Relaxed structures: FrAsSe3

Films of FrAsSe3 with (100) faces were cut to different thicknesses. Each has the bulk's composition, and bare surfaces. Indices refer to the conventional cell of the ordered crystal (P21). The in-plane lattice was held at the bulk's, and all atoms relaxed.

The (100) surface of FrAsSe3 (P21), 4.9 Å film, relaxed in r2SCAN (VASP):
10
Lattice="8.1801 0 0 0 8.8854 0 0 0 17.3166" pbc="T T F"
Se 5.016 5.271 6.525
Fr 0.038 7.159 6.809
As 7.633 2.497 7.878
Se 3.371 5.417 8.076
Se 1.23 1.355 8.562
Se 5.32 8.481 8.754
Se 7.461 4.419 9.241
As 3.543 7.339 9.439
Fr 4.128 2.678 10.507
Se 0.925 4.565 10.792

The (100) surface of FrAsSe3 (P21), 4.9 Å film, relaxed in PBEsol (VASP):
10
Lattice="7.9009 0 0 0 8.6111 0 0 0 17.3166" pbc="T T F"
Se 5.034 4.897 6.789
Fr 0.081 6.994 6.752
As 7.208 2.353 7.965
Se 3.207 5.109 8.168
Se 1.168 1.297 8.662
Se 5.118 8.235 8.654
Se 7.157 4.423 9.149
As 3.258 7.18 9.352
Se 1.084 4.636 10.527
Fr 4.031 2.539 10.564

The (100) surface of FrAsSe3 (P21), 14.8 Å film, relaxed in r2SCAN (VASP):
30
Lattice="8.1801 0 0 0 8.8854 0 0 0 27.2038" pbc="T T F"
Fr 8.144 6.565 6.557
Se 4.868 4.658 7.068
As 7.1 2.003 7.806
Se 0.97 1.155 8.12
Se 3.295 5.925 8.22
Se 6.179 8.517 8.903
Se 6.963 4.097 9.138
As 4.128 7.635 9.714
Fr 3.857 2.626 10.524
Se 0.62 4.221 10.727
Se 5.145 6.295 11.496
Fr 0.379 8.192 11.683
As 7.751 3.354 12.749
Se 3.425 6.261 13.045
Se 5.402 0.579 13.449
Se 1.311 2.273 13.755
Se 7.515 5.477 14.159
As 3.661 8.384 14.454
Fr 4.469 3.545 15.521
Se 1.055 5.443 15.708
Se 4.71 7.516 16.477
Fr 7.948 0.226 16.679
As 0.038 4.103 17.489
Se 2.872 7.64 18.066
Se 2.089 3.221 18.301
Se 7.385 5.813 18.984
Se 5.06 1.697 19.084
As 3.01 0.849 19.397
Se 0.778 7.079 20.136
Fr 4.054 5.172 20.647

The (100) surface of FrAsSe3 (P21), 14.8 Å film, relaxed in PBEsol (VASP):
30
Lattice="7.9009 0 0 0 8.6111 0 0 0 27.2038" pbc="T T F"
Fr -0.001 6.418 6.567
Se 4.729 4.446 7.065
As 6.792 1.943 7.78
Se 0.949 1.062 8.163
Se 3.116 5.559 8.334
Se 5.981 8.262 8.939
Se 6.675 4.054 9.08
As 3.936 7.328 9.779
Fr 3.761 2.482 10.658
Se 0.629 4.132 10.703
Se 5.014 6.024 11.553
Fr 0.398 7.954 11.669
As 7.465 3.27 12.714
Se 3.267 5.986 13.095
Se 5.283 0.548 13.457
Se 1.333 2.216 13.747
Se 7.218 5.389 14.109
As 3.514 8.105 14.49
Fr 4.348 3.421 15.535
Se 1.063 5.351 15.651
Fr 7.711 0.282 16.546
Se 4.58 7.243 16.501
As 7.886 4.048 17.424
Se 2.725 7.321 18.124
Se 2.03 3.113 18.265
Se 7.067 5.817 18.869
Se 4.899 1.702 19.04
As 2.842 0.821 19.423
Se 0.779 6.929 20.139
Fr 3.95 4.957 20.637

The (100) surface of FrAsSe3 (P21), 19.8 Å film, relaxed in r2SCAN (VASP):
40
Lattice="8.1801 0 0 0 8.8854 0 0 0 32.1474" pbc="T T F"
Fr 8.039 6.68 6.531
Se 4.791 4.755 7.065
As 7.043 2.085 7.777
Se 0.902 1.222 8.116
Se 3.217 6.048 8.19
Se 6.113 8.631 8.929
Se 6.927 4.19 9.101
As 4.044 7.737 9.706
Fr 3.866 2.681 10.538
Se 0.612 4.268 10.647
Se 5.079 6.381 11.461
Fr 0.339 8.115 11.677
As 7.792 3.282 12.636
Se 3.442 6.344 13.106
Se 5.506 0.607 13.572
Se 1.459 2.297 13.556
Se 7.381 5.33 14.077
As 3.869 8.325 14.627
Se 0.916 5.526 15.632
Fr 4.176 3.496 15.737
Fr 0.086 0.307 16.411
Se 5.006 7.162 16.515
As 7.959 4.363 17.52
Se 3.291 7.358 18.07
Se 5.549 1.506 18.591
Se 1.416 3.195 18.575
Se 7.532 6.344 19.041
As 3.702 0.521 19.511
Fr 4.429 4.573 20.47
Se 0.988 6.308 20.686
Se 4.702 8.42 21.501
Fr 7.956 1.121 21.609
As 8.134 4.952 22.442
Se 2.837 8.498 23.046
Se 2.023 4.057 23.218
Se 4.992 2.581 24.032
Se 7.307 6.64 23.957
As 2.953 1.717 24.371
Se 0.701 7.933 25.083
Fr 3.949 6.008 25.617

The (100) surface of FrAsSe3 (P21), 19.8 Å film, relaxed in PBEsol (VASP):
40
Lattice="7.9009 0 0 0 8.6111 0 0 0 32.1474" pbc="T T F"
Fr 7.825 6.493 6.55
Se 4.675 4.53 7.025
As 6.723 1.971 7.75
Se 0.866 1.082 8.187
Se 3.047 5.6 8.312
Se 6.617 4.095 9.034
Se 5.912 8.322 8.964
As 3.837 7.386 9.755
Se 0.577 4.102 10.649
Fr 3.763 2.519 10.686
Se 4.95 6.116 11.52
Fr 0.365 7.861 11.701
As 7.458 3.179 12.657
Se 3.313 6.048 13.196
Se 5.374 0.592 13.58
Se 1.441 2.244 13.593
Se 7.069 5.238 14.086
As 3.762 8.02 14.696
Se 0.968 5.437 15.56
Fr 4.05 3.343 15.773
Fr 0.1 0.342 16.374
Se 4.918 6.859 16.588
As 7.713 4.277 17.452
Se 3.119 7.059 18.061
Se 5.391 1.441 18.555
Se 1.424 3.094 18.568
Se 7.263 6.248 18.951
As 3.508 0.507 19.491
Fr 4.315 4.436 20.446
Se 1 6.181 20.628
Fr 7.713 1.166 21.461
Se 4.528 8.195 21.498
As 7.788 4.91 22.392
Se 2.666 8.201 23.113
Se 1.962 3.974 23.184
Se 6.998 6.697 23.836
Se 4.816 2.604 23.96
As 2.772 1.715 24.397
Se 0.725 7.767 25.122
Fr 3.875 5.803 25.598
